Relaxed structures from a DFT study of an O vacancy near the interface of Al2O3 on Ge(001)

They can include metastable forms and reference structures, such as a clean host or a free molecule. Learned potentials proposed many of the starting structures, and made any amorphous part.

A periodic cell (Al52Ge96H4O89, charge +1, net moment 1 μB), relaxed in HSE06:
241
Lattice="11.3521 0 0 0 11.3521 0 0.9681 0.4424 29.8057" pbc="T T T"
O 8.533 8.73 0.071
Ge 5.002 10.558 0.438
Ge 2.046 1.955 0.529
Ge 4.381 4.237 0.494
Ge 7.448 1.422 0.679
Ge 10.591 4.885 0.753
Ge 1.07 6.552 0.823
Ge 7.464 7.446 0.822
Ge 9.869 9.703 0.87
Ge 3.339 0.314 1.897
Ge 5.961 2.938 1.921
Ge 0.296 3.04 1.933
Ge 3.07 5.747 1.968
Ge 5.835 8.797 1.983
Ge 8.838 5.859 2.11
Ge 0.228 8.479 2.084
Ge 8.766 0.073 2.175
Ge 1.745 10.128 3.226
Ge 4.465 7.262 3.339
Ge 10.274 1.559 3.389
Ge 7.327 4.413 3.372
Ge 4.622 1.6 3.502
Ge 1.754 4.315 3.474
Ge 7.333 10.011 3.539
Ge 10.176 7.237 3.63
Ge 0.352 0.141 4.78
Ge 8.79 2.981 4.782
Ge 5.926 5.859 4.785
Ge 3.077 8.692 4.764
Ge 5.974 0.138 4.907
Ge 3.154 2.952 4.91
Ge 0.307 5.754 4.874
Ge 8.762 8.659 4.977
Ge 1.69 7.253 6.238
Ge 4.511 10.062 6.243
Ge 1.722 1.529 6.288
Ge 7.407 1.572 6.274
Ge 4.551 4.434 6.26
Ge 10.206 4.367 6.255
Ge 7.334 7.209 6.306
Ge 10.245 10.115 6.256
Ge 8.829 0.162 7.691
Ge 0.27 2.961 7.671
Ge 5.967 2.998 7.67
Ge 3.118 5.841 7.663
Ge 8.796 5.79 7.674
Ge 0.266 8.653 7.669
Ge 5.925 8.663 7.681
Ge 3.132 11.464 7.692
Ge 4.551 1.555 9.098
Ge 10.229 1.57 9.12
Ge 1.691 4.406 9.084
Ge 7.399 4.382 9.096
Ge 4.52 7.248 9.091
Ge 10.196 7.228 9.106
Ge 1.692 10.062 9.078
Ge 7.375 10.08 9.089
Ge 5.995 0.168 10.535
Ge 3.08 2.946 10.501
Ge 8.794 2.965 10.529
Ge 5.977 5.834 10.45
Ge 11.634 5.819 10.534
Ge 3.085 8.649 10.489
Ge 8.772 8.65 10.526
Ge 11.662 11.497 10.49
Ge 4.554 4.402 11.805
Ge 10.232 4.351 11.942
Ge 7.332 7.217 11.947
Ge 4.5 10.079 11.863
Ge 10.217 10.121 11.877
Ge 1.672 1.531 11.99
Ge 7.424 1.566 12.008
Ge 1.679 7.286 11.962
Ge 3.169 5.798 13.225
Ge 5.931 3.056 13.294
Ge 8.796 5.773 13.315
Ge 5.86 8.673 13.3
Ge 11.532 2.867 13.443
Ge 11.607 8.778 13.35
Ge 3.13 11.441 13.369
Ge 8.926 11.507 13.408
Ge 1.794 4.328 14.592
Ge 7.338 10.09 14.616
Ge 4.661 1.487 14.69
Ge 4.465 7.209 14.743
Ge 10.153 7.311 14.66
Ge 7.433 4.321 14.79
Ge 1.645 10.168 14.903
Ge 10.11 1.609 15.126
Ge 11.761 5.909 15.778
Ge 6.451 0.514 15.985
Ge 3.101 2.793 16.026
Ge 6.225 6.047 16.01
Ge 8.532 8.562 16.04
Ge 2.792 8.387 16.135
Ge 7.968 2.473 16.373
Ge 0.542 0.433 16.532
O 7.424 7.235 16.697
O 1.473 7.11 16.759
O 1.705 1.971 16.99
H 11.073 5.256 17.003
O 6.388 3.13 17.397
O 9.114 9.46 17.39
H 5.91 11.521 17.36
O 3.601 9.1 17.474
O 3.56 3.526 17.607
O 5.74 5.831 17.744
O 8.738 2.369 18.072
O 11.695 11.038 18.076
O 6.497 9.165 18.221
Al 1.822 3.239 18.396
Al 5.25 4.181 18.391
Al 0.918 6.798 18.488
Al 6.613 7.348 18.537
O 1.75 5.161 18.704
Al 4.799 9.179 18.689
Al 7.07 2.425 18.989
O 11.48 3.102 19.029
Al 8.354 9.366 18.991
O 1.217 8.335 19.133
O 5.799 1.296 19.263
O 10.756 6.187 19.331
O 8.15 7.568 19.393
Al 11.688 9.806 19.363
Al 9.886 2.229 19.555
O 5.083 7.68 19.582
O 6.57 3.959 19.742
O 4.271 4.581 19.855
O 10.068 9.163 19.854
O 4.476 10.395 19.933
O 7.735 10.668 20.048
Al 11.207 4.591 20.069
Al 2.737 5.217 20.203
Al 6.049 11.29 20.223
Al 9.786 7.432 20.324
O 8.14 1.907 20.355
O 10.298 0.717 20.567
O 9.806 3.737 20.729
O 1.384 10.701 20.689
O 2.977 6.733 21.047
Al 3.121 10.492 21.099
Al 5.605 4.382 21.168
O 1.211 4.952 21.187
Al 4.609 7.588 21.303
Al 8.573 11.656 21.359
Al 8.425 3.107 21.639
Al 11.665 0.457 21.652
O 5.635 6.101 21.67
O 11.18 7.301 21.72
O 8.783 6.957 21.811
Al 1.434 6.624 21.933
Al 2.791 2.382 22.027
O 3.557 9.038 22.041
O 6.286 11.49 22.001
O 3.481 0.652 22.055
O 4.517 3.269 22.106
O 6.246 8.468 22.109
O 1.026 1.937 22.297
O 7.241 4.194 22.332
Al 7.079 6.922 22.27
O 8.826 1.655 22.59
O 8.529 10.312 22.667
Al 4.953 0.57 23.093
Al 10.037 7.076 23.058
Al 6.793 9.833 23.113
O 11.313 10.915 23.159
O 2.596 3.226 23.614
O 1.765 6.608 23.581
Al 3.879 9.075 23.801
Al 4.32 3.439 23.896
O 7.412 6.412 23.941
O 5.159 10.356 23.894
Al 9.797 10.237 23.961
Al 0.896 2.688 24.113
Al 7.124 4.57 24.107
O 10.397 5.764 24.223
O 10.043 8.442 24.157
O 4.86 1.8 24.336
Al 8.881 1.816 24.313
O 10.316 2.877 24.422
O 4.444 7.58 24.38
O 7.388 2.759 24.546
O 5.32 4.767 24.543
Al 1.067 10.911 24.589
Al 12.137 5.91 24.736
O 2.612 10.026 24.661
O 7.159 9.077 24.822
O 9.045 11.534 24.98
O 1.326 1.228 25.08
O 0.853 4.233 25.214
Al 9.954 4.381 25.4
Al 7.652 7.431 25.375
Al 4.896 6.338 25.457
O 11.223 10.055 25.577
O 8.174 4.696 25.664
Al 10.725 8.249 25.932
Al 5.202 1.433 26.087
O 12.035 6.989 26.123
O 6.604 11.698 26.171
Al 7.329 3.216 26.31
Al 6.434 9.942 26.256
O 9.061 7.612 26.395
Al 3.253 10.151 26.393
O 3.729 0.583 26.492
O 6.345 6.864 26.47
O 2.752 3.108 26.707
O 3.755 5.876 26.729
Al 8.415 11.634 26.714
Al 2.131 1.444 26.812
O 8.557 2.111 26.823
O 5.703 2.939 26.817
O 4.888 9.589 26.933
Al 0.895 3.836 26.993
O 2.76 8.51 26.977
O 10.44 4.043 27.061
O 1.691 10.967 27.23
Al 2.137 6.847 27.282
O 7.928 9.926 27.304
Al 11.267 10.554 27.446
O 11.925 2.161 27.502
O 10.715 8.888 27.644
O 9.983 11.717 27.584
Al 3.42 4.376 27.659
Al 10.132 2.253 27.764
O 1.745 5.109 27.88
Al 8.989 8.636 27.94
Al 6.394 6.813 28.285
Al 3.879 8.604 28.446
O 6.213 5.187 28.885
O 8.004 7.442 28.898
H 5.545 10.501 28.89
O 2.583 1.356 28.996
O 2.549 7.323 28.985
Al 2.128 11.03 29.004
O 5.255 7.792 29.062
H 10.968 5.044 29.19
O 11.769 10.765 29.303
O 9.545 2.59 29.397
O 3.932 3.777 29.387
O 3.304 9.924 29.447
O 7.284 0.744 29.689

A periodic cell (Al52Ge96H4O89), relaxed in HSE06:
241
Lattice="11.3521 0 0 0 11.3521 0 0.9681 0.4424 29.8057" pbc="T T T"
O 8.533 8.748 0.075
Ge 5.01 10.566 0.441
Ge 2.06 1.968 0.532
Ge 4.389 4.242 0.485
Ge 7.468 1.429 0.676
Ge 10.603 4.885 0.747
Ge 1.081 6.553 0.812
Ge 7.468 7.456 0.808
Ge 9.878 9.712 0.863
Ge 3.349 0.323 1.901
Ge 5.972 2.943 1.917
Ge 0.309 3.047 1.939
Ge 3.078 5.747 1.967
Ge 5.842 8.8 1.984
Ge 8.845 5.865 2.097
Ge 0.239 8.482 2.075
Ge 8.779 0.077 2.179
Ge 1.754 10.13 3.225
Ge 4.472 7.262 3.34
Ge 10.286 1.562 3.393
Ge 7.337 4.417 3.369
Ge 4.636 1.604 3.506
Ge 1.763 4.32 3.482
Ge 7.343 10.013 3.542
Ge 10.185 7.239 3.623
Ge 0.361 0.14 4.785
Ge 8.798 2.983 4.784
Ge 5.934 5.858 4.788
Ge 3.083 8.691 4.767
Ge 5.983 0.137 4.914
Ge 3.163 2.951 4.918
Ge 0.31 5.757 4.879
Ge 8.771 8.656 4.98
Ge 1.696 7.254 6.245
Ge 4.517 10.059 6.249
Ge 1.731 1.522 6.298
Ge 7.416 1.573 6.28
Ge 4.561 4.434 6.268
Ge 10.211 4.365 6.262
Ge 7.341 7.206 6.312
Ge 10.252 10.112 6.263
Ge 8.835 0.16 7.7
Ge 0.275 2.955 7.679
Ge 5.975 2.994 7.681
Ge 3.123 5.84 7.672
Ge 8.8 5.784 7.686
Ge 0.273 8.651 7.681
Ge 5.929 8.658 7.689
Ge 3.138 11.454 7.707
Ge 4.559 1.548 9.109
Ge 10.234 1.564 9.134
Ge 1.698 4.398 9.091
Ge 7.403 4.375 9.116
Ge 4.523 7.246 9.107
Ge 10.203 7.221 9.115
Ge 1.698 10.051 9.101
Ge 7.378 10.076 9.097
Ge 3.086 2.938 10.511
Ge 5.972 5.825 10.469
Ge 11.639 5.808 10.543
Ge 3.087 8.633 10.523
Ge 8.774 8.644 10.531
Ge 11.668 11.493 10.509
Ge 5.999 0.16 10.552
Ge 8.797 2.956 10.551
Ge 4.552 4.387 11.828
Ge 4.498 10.08 11.889
Ge 10.221 10.107 11.885
Ge 1.683 1.529 12.009
Ge 7.429 1.55 12.033
Ge 10.243 4.345 11.959
Ge 1.685 7.247 11.993
Ge 7.332 7.215 11.953
Ge 5.925 3.038 13.316
Ge 3.157 5.742 13.282
Ge 8.797 5.773 13.316
Ge 5.859 8.663 13.314
Ge 11.603 8.75 13.355
Ge 3.135 11.451 13.404
Ge 8.94 11.491 13.427
Ge 11.55 2.868 13.467
Ge 7.338 10.083 14.63
Ge 4.632 1.52 14.749
Ge 1.783 4.293 14.705
Ge 10.151 7.295 14.674
Ge 7.441 4.316 14.785
Ge 4.465 7.189 14.753
Ge 1.637 10.138 14.896
Ge 10.143 1.597 15.139
Ge 11.742 5.905 15.831
Ge 6.455 0.521 15.981
Ge 6.229 6.03 16.016
Ge 2.785 8.376 16.129
Ge 8.527 8.548 16.054
Ge 3.067 2.746 16.184
Ge 7.985 2.472 16.362
Ge 0.565 0.386 16.543
O 1.422 7.172 16.748
O 7.423 7.219 16.703
H 11.03 5.264 17.034
O 1.854 1.683 17.117
O 6.417 3.142 17.375
O 3.611 9.108 17.446
O 9.106 9.436 17.408
H 5.958 11.526 17.372
O 5.722 5.82 17.736
O 3.581 3.38 17.765
O 8.771 2.375 18.041
O 11.588 11.062 18.093
O 6.487 9.158 18.21
Al 5.246 4.16 18.406
Al 0.9 6.91 18.517
Al 6.588 7.341 18.547
Al 4.789 9.189 18.681
O 1.684 5.358 18.774
Al 2.037 2.581 18.864
Al 7.109 2.442 18.973
O 11.589 2.995 19.008
Al 8.328 9.36 19.007
O 1.221 8.45 19.121
O 5.828 1.32 19.239
O 10.726 6.242 19.303
O 8.112 7.565 19.418
Al 11.628 9.857 19.395
Al 9.956 2.236 19.518
O 5.063 7.692 19.58
O 6.593 3.971 19.719
Al 11.362 4.612 19.906
O 4.303 4.662 19.852
O 10.03 9.163 19.88
O 4.463 10.423 19.905
O 7.715 10.685 20.04
Al 2.746 5.276 20.151
Al 6.032 11.318 20.216
O 8.184 1.936 20.326
Al 9.771 7.421 20.329
O 10.299 0.688 20.538
O 9.89 3.769 20.616
O 1.362 10.717 20.695
Al 5.633 4.407 21.141
O 2.991 6.749 21.086
Al 3.105 10.509 21.082
O 1.248 4.928 21.192
Al 8.583 0.335 21.325
Al 4.607 7.596 21.308
Al 8.519 3.166 21.577
Al 11.644 0.461 21.658
O 5.662 6.12 21.666
O 11.199 7.292 21.719
Al 2.729 2.395 21.781
O 8.792 6.987 21.832
Al 1.444 6.582 21.945
O 3.45 0.65 22.041
O 4.614 3.24 22.039
O 3.568 9.066 22.028
O 6.259 11.507 21.993
O 6.245 8.493 22.109
O 0.963 1.935 22.299
O 7.335 4.235 22.308
Al 7.089 6.95 22.272
O 8.87 1.695 22.546
O 8.514 10.353 22.657
Al 4.911 0.603 23.069
Al 10.064 7.088 23.056
Al 6.775 9.878 23.092
O 11.296 10.903 23.155
O 2.597 3.248 23.443
O 1.758 6.631 23.598
Al 4.307 3.438 23.779
Al 3.881 9.096 23.782
O 7.392 6.43 23.945
Al 9.777 10.252 23.949
O 5.148 10.39 23.897
Al 0.934 2.699 24.033
Al 7.127 4.573 24.074
O 10.4 5.779 24.239
O 10.04 8.459 24.155
O 4.83 1.824 24.324
Al 8.887 1.838 24.263
O 10.309 2.901 24.415
O 4.447 7.601 24.371
O 7.383 2.754 24.534
O 5.311 4.762 24.489
Al 1.063 10.919 24.566
Al 12.141 5.907 24.741
O 2.604 10.027 24.655
O 7.155 9.11 24.813
O 1.34 1.241 25.043
O 9.041 11.567 24.968
O 0.9 4.223 25.179
Al 9.937 4.388 25.386
Al 4.904 6.331 25.415
Al 7.64 7.46 25.361
O 8.162 4.698 25.649
O 11.229 10.068 25.578
Al 10.727 8.259 25.925
Al 5.181 1.466 26.059
O 12.033 6.99 26.133
Al 6.422 9.977 26.237
O 6.591 11.732 26.167
Al 7.315 3.222 26.291
O 9.051 7.634 26.384
Al 3.252 10.154 26.378
O 3.727 0.585 26.482
O 6.34 6.874 26.458
O 2.765 3.095 26.684
O 3.773 5.875 26.705
Al 8.406 11.668 26.701
Al 2.123 1.442 26.757
O 5.683 2.97 26.809
O 8.534 2.138 26.865
O 4.888 9.603 26.939
Al 0.916 3.832 26.955
O 10.458 4.055 27.039
O 2.765 8.513 26.972
O 1.692 10.977 27.223
Al 2.152 6.841 27.268
O 7.918 9.957 27.293
Al 11.263 10.568 27.429
O 11.932 2.162 27.479
Al 3.45 4.362 27.621
O 10.704 8.904 27.639
O 9.982 11.735 27.567
Al 10.138 2.268 27.75
O 1.77 5.098 27.857
Al 8.976 8.661 27.916
Al 6.39 6.827 28.268
Al 3.885 8.617 28.434
O 6.231 5.205 28.889
O 8.001 7.466 28.887
H 5.548 10.511 28.894
O 2.58 1.366 29.019
O 2.558 7.32 28.976
Al 2.129 11.043 28.991
O 5.255 7.8 29.061
H 10.995 5.036 29.18
O 11.769 10.777 29.294
O 9.579 2.592 29.405
O 3.949 3.779 29.377
O 3.297 9.929 29.442
O 7.296 0.749 29.7

A periodic cell (Al104Ge192H8O179, charge +2), relaxed in HSE06:
483
Lattice="11.3521 11.3521 0 -11.3521 11.3521 0 0.9681 0.4424 29.8057" pbc="T T T"
O 8.506 8.757 0.098
Ge -6.406 10.596 0.421
Ge 4.98 10.572 0.424
Ge -6.962 15.614 0.522
Ge 4.194 15.626 0.473
Ge 7.422 12.824 0.644
Ge 1.98 13.218 0.565
Ge -9.312 13.376 0.579
Ge -0.773 4.891 0.739
Ge -3.99 7.395 0.731
Ge -3.936 12.755 0.689
Ge 1.068 6.555 0.814
Ge 7.439 7.458 0.83
Ge -1.554 9.631 0.81
Ge -0.857 16.162 0.805
Ge -1.536 21.09 0.914
Ge 0.924 17.847 0.97
Ge 5.932 14.371 1.849
Ge -5.582 8.781 1.933
Ge 3.292 11.612 1.912
Ge -8.053 11.675 1.924
Ge -5.411 14.28 1.941
Ge 0.275 3.078 1.97
Ge 3.058 5.766 1.985
Ge 5.807 8.816 1.979
Ge 0.233 14.321 1.956
Ge -2.559 5.856 2.06
Ge 0.194 8.469 2.066
Ge 2.968 17.085 2.061
Ge -2.577 17.202 2.137
Ge 0.167 19.855 2.14
Ge -2.628 11.365 2.15
Ge 8.719 11.478 2.183
Ge 1.707 10.104 3.235
Ge -6.931 7.265 3.346
Ge 4.446 7.28 3.345
Ge -9.635 10.131 3.252
Ge -1.097 1.573 3.398
Ge -4.053 4.428 3.353
Ge -1.136 12.85 3.397
Ge 4.578 12.993 3.44
Ge -4.067 15.75 3.396
Ge 1.738 4.343 3.497
Ge -4.074 9.978 3.515
Ge 7.291 10.046 3.535
Ge -6.755 12.953 3.517
Ge 1.67 15.611 3.517
Ge -1.222 7.23 3.601
Ge -1.241 18.588 3.658
Ge -2.592 2.994 4.777
Ge -5.45 5.861 4.784
Ge 5.897 5.863 4.796
Ge -8.306 8.691 4.787
Ge 3.046 8.689 4.778
Ge -11.029 11.495 4.796
Ge 0.324 11.47 4.795
Ge -2.594 14.309 4.788
Ge 0.269 5.771 4.877
Ge -5.404 11.475 4.907
Ge 5.931 11.536 4.885
Ge -8.22 14.312 4.923
Ge 3.131 14.293 4.924
Ge 0.253 17.103 4.895
Ge -2.628 8.647 4.964
Ge 8.71 8.683 4.985
Ge 1.661 7.256 6.244
Ge 4.482 10.087 6.228
Ge 1.664 18.59 6.246
Ge -1.173 4.371 6.252
Ge 4.532 4.433 6.267
Ge -4.04 7.202 6.309
Ge 7.304 7.217 6.31
Ge -6.861 10.055 6.252
Ge -1.138 10.093 6.256
Ge 10.219 10.111 6.26
Ge -9.646 12.879 6.289
Ge -3.967 12.903 6.277
Ge 1.703 12.865 6.295
Ge 7.383 12.933 6.266
Ge -1.18 15.698 6.265
Ge 4.532 15.782 6.26
Ge 0.253 2.962 7.663
Ge -2.577 5.785 7.685
Ge 3.1 5.843 7.663
Ge -5.444 8.657 7.69
Ge 0.247 8.654 7.684
Ge 5.898 8.679 7.674
Ge -8.239 11.459 7.701
Ge -2.538 11.504 7.7
Ge 3.115 11.461 7.712
Ge 8.806 11.519 7.688
Ge -5.401 14.34 7.672
Ge 0.258 14.309 7.682
Ge 5.95 14.348 7.681
Ge -2.579 17.143 7.675
Ge 3.104 17.185 7.676
Ge 0.245 20.001 7.675
Ge -1.135 1.568 9.11
Ge 1.682 4.399 9.063
Ge -1.166 7.218 9.107
Ge 4.503 7.256 9.084
Ge -3.988 10.07 9.092
Ge 1.679 10.059 9.097
Ge 7.361 10.08 9.081
Ge -6.812 12.898 9.095
Ge -1.13 12.91 9.127
Ge 4.54 12.904 9.111
Ge -3.968 15.73 9.092
Ge 1.685 15.748 9.095
Ge 7.384 15.726 9.111
Ge -1.167 18.57 9.106
Ge 4.507 18.596 9.103
Ge 1.676 21.404 9.085
Ge 5.963 5.835 10.443
Ge 3.079 2.953 10.488
Ge 0.29 5.806 10.518
Ge -2.585 8.642 10.528
Ge 3.082 8.642 10.505
Ge 8.762 8.65 10.52
Ge -5.366 11.513 10.539
Ge 0.311 11.503 10.518
Ge 5.993 11.51 10.544
Ge 11.65 11.5 10.492
Ge -2.562 14.322 10.526
Ge 3.075 14.29 10.529
Ge 8.798 14.31 10.538
Ge 0.279 17.17 10.543
Ge 5.959 17.176 10.469
Ge 3.069 19.994 10.509
Ge 4.558 4.391 11.798
Ge 4.546 15.745 11.832
Ge -1.1 4.353 11.931
Ge -4.018 7.208 11.946
Ge 7.33 7.214 11.934
Ge -6.866 10.082 11.869
Ge -1.127 10.095 11.873
Ge 4.505 10.072 11.875
Ge 10.211 10.113 11.871
Ge -1.11 15.694 11.941
Ge 1.675 1.546 11.968
Ge 1.696 7.238 11.952
Ge -3.926 12.913 11.994
Ge 1.678 12.88 12.035
Ge 7.435 12.901 12.009
Ge 1.675 18.622 11.988
Ge 3.19 5.766 13.245
Ge -2.53 5.769 13.307
Ge -5.507 8.653 13.289
Ge 0.271 8.719 13.319
Ge 5.867 8.652 13.307
Ge -5.407 14.411 13.291
Ge 5.954 14.398 13.293
Ge -2.546 17.128 13.295
Ge 3.139 17.107 13.273
Ge 0.222 2.902 13.445
Ge 3.149 11.418 13.403
Ge -8.224 11.481 13.365
Ge -2.414 11.505 13.38
Ge 8.932 11.486 13.425
Ge 0.25 20.141 13.362
Ge 0.174 14.238 13.487
Ge -4.024 10.105 14.548
Ge 1.824 4.324 14.65
Ge 7.339 10.07 14.63
Ge -1.166 7.285 14.665
Ge -6.697 12.871 14.696
Ge 4.668 12.869 14.693
Ge 1.752 15.69 14.701
Ge 4.451 18.549 14.743
Ge -1.215 18.672 14.653
Ge 4.521 7.155 14.754
Ge -3.863 15.647 14.771
Ge 7.509 15.629 14.772
Ge 1.676 10.036 14.862
Ge 1.626 21.592 14.884
Ge -1.177 12.861 15.13
Ge 10.168 12.968 15.1
Ge 0.422 5.886 15.832
Ge -5.071 6.039 15.92
Ge -4.911 11.844 15.947
Ge 0.392 17.345 15.851
Ge -2.783 8.617 15.961
Ge 6.443 11.844 15.972
Ge 3.024 14.04 16.046
Ge -5.045 17.364 16.019
Ge 8.558 8.568 16.069
Ge -8.198 14.177 16.118
Ge 2.816 19.853 16.079
Ge 2.846 8.298 16.157
Ge -3.33 13.751 16.322
Ge 8.048 13.735 16.372
Ge 0.657 11.627 16.471
Ge 0.588 0.521 16.589
O -3.976 7.342 16.609
O -3.847 18.551 16.713
O 1.357 18.721 16.713
O 1.523 7.041 16.82
O 1.91 12.896 16.794
H -0.281 5.19 17.014
O 1.797 1.965 17.1
H -0.215 16.724 17.127
O -2.242 9.492 17.333
H -5.455 11.45 17.302
O -7.695 9.266 17.38
O 9.176 9.428 17.429
H 5.926 11.481 17.353
O 6.509 14.381 17.391
O -4.828 14.489 17.385
O 3.686 8.98 17.488
O 3.753 14.994 17.465
O 3.682 3.515 17.671
O 5.833 5.801 17.75
O 5.935 17.102 17.683
O 0.391 10.899 18.022
O -2.506 13.6 18.043
O 8.769 13.592 18.095
O 0.279 22.574 18.156
O 6.577 9.086 18.271
O -4.817 9.233 18.322
Al 5.431 15.485 18.269
Al -4.657 7.398 18.393
Al -6.016 15.531 18.429
Al 1.065 18.513 18.514
Al 1.888 3.149 18.596
Al 1.071 6.704 18.581
Al 6.721 7.275 18.578
Al -6.544 9.234 18.645
Al 4.865 9.061 18.727
Al 2.667 15.663 18.684
O 2.43 17.425 18.707
O 1.818 5.062 18.798
O 0.106 3.056 19.049
Al 8.411 9.325 19.031
Al -2.887 9.368 18.971
Al 7.085 13.643 18.999
Al -4.192 13.761 18.956
O 1.146 14.984 19.021
O -5.423 12.582 19.149
O -6.359 7.555 19.207
O 1.348 8.251 19.234
O 1.396 20.021 19.165
O -0.541 6.146 19.298
O -3.17 7.555 19.349
O 5.819 12.518 19.253
Al 0.445 9.74 19.364
O -0.273 17.618 19.411
O -3.062 18.858 19.411
Al -1.543 13.379 19.534
Al 0.369 21.366 19.457
O 5.19 7.574 19.627
Al 9.914 13.536 19.559
O -4.595 15.305 19.721
O 4.191 16.053 19.667
O -1.203 9.109 19.764
O 6.447 15.183 19.751
Al 3.809 17.796 19.762
O 4.474 4.604 19.943
O -1.184 20.52 19.903
O -6.796 10.341 20.001
O 4.517 10.266 19.956
O -3.456 10.684 20.012
Al -0.142 4.555 20.081
O 7.767 10.607 20.099
Al -5.175 11.232 20.12
Al 0.165 15.96 20.07
O 2.543 2.981 20.258
Al 2.791 4.882 20.346
Al -1.47 7.406 20.267
Al 6.05 11.187 20.267
O 8.133 13.206 20.381
O -3.138 13.293 20.382
Al -1.417 18.793 20.37
O -0.931 12.064 20.546
O -1.25 14.951 20.465
O 10.312 12.025 20.61
O -1.594 3.726 20.711
O 1.422 10.649 20.675
O 1.457 22.183 20.796
O 3.081 6.485 21.116
Al 3.149 10.345 21.129
Al -8.133 10.561 21.215
Al -5.537 15.693 21.165
Al 5.562 15.758 21.177
O 1.111 4.967 21.265
Al 4.655 7.417 21.327
O 3.171 18.336 21.28
Al 8.571 11.63 21.4
Al -2.788 11.705 21.404
O 1.411 16.155 21.387
O -0.109 7.368 21.647
Al 0.485 11.891 21.633
Al 8.403 14.429 21.632
Al -2.648 14.519 21.6
O 5.636 17.533 21.561
O 5.802 6.032 21.749
Al 11.645 11.827 21.744
O -2.485 6.952 21.763
O -4.801 11.658 21.843
O -2.406 18.367 21.849
O 0.029 18.565 21.823
Al 2.683 2.318 21.872
Al 1.485 6.624 21.88
O 3.597 8.849 22.04
O 6.281 11.448 22.041
O -7.727 12.132 21.989
O 4.19 14.931 22.042
Al 1.63 17.858 22.029
Al -4.193 6.961 22.124
O 6.344 8.439 22.141
O -5.036 8.52 22.092
Al 2.315 14.741 22.066
O 3.428 11.705 22.158
O -6.218 14.395 22.226
Al 4.578 19.073 22.211
Al 7.225 6.929 22.293
O 1.051 13.488 22.258
O 7.126 15.489 22.268
O -3.685 15.688 22.333
O 0.996 1.929 22.407
O -7.707 9.298 22.363
O -2.695 10.357 22.643
O 8.85 13.014 22.606
O -2.325 13.075 22.585
O 8.556 10.318 22.714
Al -6.141 12.329 22.898
Al -1.203 7.126 23.001
Al -4.425 9.936 23.024
Al 6.814 9.823 23.139
Al 4.857 11.822 23.093
Al -1.18 18.447 23.123
O 11.309 10.944 23.234
O 0.073 11.033 23.161
O 2.758 3.328 23.362
O 1.708 6.769 23.551
O -5.914 10.685 23.721
O 1.99 17.755 23.677
O -3.978 6.408 23.818
Al 3.9 9.011 23.796
Al -6.882 14.802 23.837
O 2.488 14.811 23.813
Al 4.238 14.8 23.867
Al -1.433 10.299 23.956
O 5.191 10.298 23.962
Al 9.803 10.264 24.012
Al 7.076 15.943 24.042
O -3.799 17.806 23.975
O 4.548 18.988 24.027
Al 1.023 2.765 24.084
O -1.236 8.482 24.112
Al -7.193 9.473 24.143
Al -4.067 15.957 24.087
O -0.926 5.811 24.209
O -1.208 19.835 24.199
Al -2.407 13.209 24.319
O 4.834 13.182 24.254
Al 8.923 13.219 24.322
Al 0.882 14.075 24.306
O -0.832 17.165 24.316
O -1.026 2.964 24.428
O 4.485 7.544 24.422
O -6.526 13.181 24.436
O 5.271 16.153 24.448
O -3.921 14.123 24.516
O 7.4 14.158 24.5
O -0.972 14.256 24.524
O -5.9 16.136 24.534
Al 1.167 10.954 24.587
Al 1.069 22.364 24.645
Al 0.827 5.954 24.703
O -4.094 9.075 24.665
O 2.66 10.003 24.679
O -8.752 10.155 24.768
O 7.227 9.105 24.861
Al 0.897 17.285 24.85
O -2.292 11.559 24.966
O 9.066 11.589 25.005
O 1.405 1.328 25.116
O 1.016 4.273 25.145
O 1.394 12.61 25.154
Al -3.699 7.42 25.264
Al 4.839 17.758 25.274
Al -1.451 4.462 25.355
Al 7.714 7.465 25.409
O 0.809 15.636 25.423
Al 4.978 6.309 25.475
O -0.091 10.097 25.534
Al -1.277 15.772 25.529
O -3.235 4.773 25.621
O -0.116 21.494 25.648
O -3.075 16.037 25.679
Al -0.617 8.247 25.877
O -6.54 9.572 25.918
Al -4.864 10.014 25.988
Al 5.2 12.828 26.028
Al -0.576 19.674 25.98
O 0.71 7.006 26.116
Al -6.149 12.829 26.144
Al 6.447 9.985 26.248
O -4.729 11.751 26.221
O 6.609 11.752 26.161
Al 7.319 14.613 26.247
O 0.8 18.469 26.166
O -5.094 6.942 26.323
O -2.304 7.569 26.31
Al -3.984 14.581 26.29
Al 3.295 10.158 26.392
O -2.23 19.012 26.43
O 6.413 6.861 26.492
Al -8.122 10.232 26.462
O 3.759 11.961 26.493
O 3.674 17.358 26.541
O 2.802 3.13 26.724
Al -2.925 11.656 26.714
Al 8.412 11.694 26.719
O -7.567 11.949 26.725
O 5.687 14.36 26.747
O 3.821 5.884 26.751
O -2.745 13.486 26.813
O 8.56 13.542 26.784
Al 0.923 3.894 26.933
Al 2.191 12.825 26.925
Al -9.198 12.853 26.895
O -5.591 14.327 26.857
O 2.815 14.513 26.85
O -0.885 4.137 26.985
O 2.802 8.52 26.99
O 4.923 9.619 26.973
O -3.47 9.891 27.189
O 1.714 10.951 27.233
Al 0.983 15.232 27.179
O -0.868 15.432 27.227
O 2.857 20.014 27.238
Al 2.173 6.862 27.269
O 7.943 9.984 27.318
O -9.682 11.044 27.318
Al 2.202 18.265 27.339
Al -0.085 10.548 27.402
O 0.569 2.245 27.503
Al -0.112 21.986 27.491
O -0.703 8.896 27.566
O -1.363 11.717 27.589
O 9.966 11.809 27.607
O 0.605 13.531 27.569
Al 3.449 4.402 27.677
Al 10.13 13.692 27.737
Al 3.624 15.839 27.676
O -0.62 20.308 27.697
Al -2.433 8.589 27.846
Al -1.198 13.622 27.802
O 1.769 5.137 27.856
Al 8.999 8.688 27.964
O 1.89 16.537 27.975
Al -5.193 6.939 28.133
Al 6.419 6.82 28.299
Al 3.91 8.606 28.46
O 5.42 16.707 28.608
O -3.51 7.379 28.799
O -6.134 8.113 28.918
H 5.533 10.532 28.866
H -5.921 10.609 28.858
O -5.104 16.558 28.932
O -3.333 18.822 28.901
Al 3.609 19.984 28.855
O 2.57 7.32 28.985
Al 2.108 10.955 29.007
O 2.565 12.637 28.997
O -8.83 12.8 29.047
O 5.281 7.796 29.082
Al -9.308 11.14 29.098
O 2.445 18.681 29.135
H -0.358 5.019 29.167
H -0.398 16.383 29.197
O 0.392 10.685 29.271
O 3.94 3.811 29.412
O -1.815 13.915 29.433
O 9.484 14.035 29.352
O 0.343 22.208 29.36
O 3.31 9.895 29.489
O 3.874 15.007 29.491
O -8.197 10.038 29.729
O -4.098 12.089 29.669
O 7.248 12.137 29.681
O -1.927 9.096 29.782
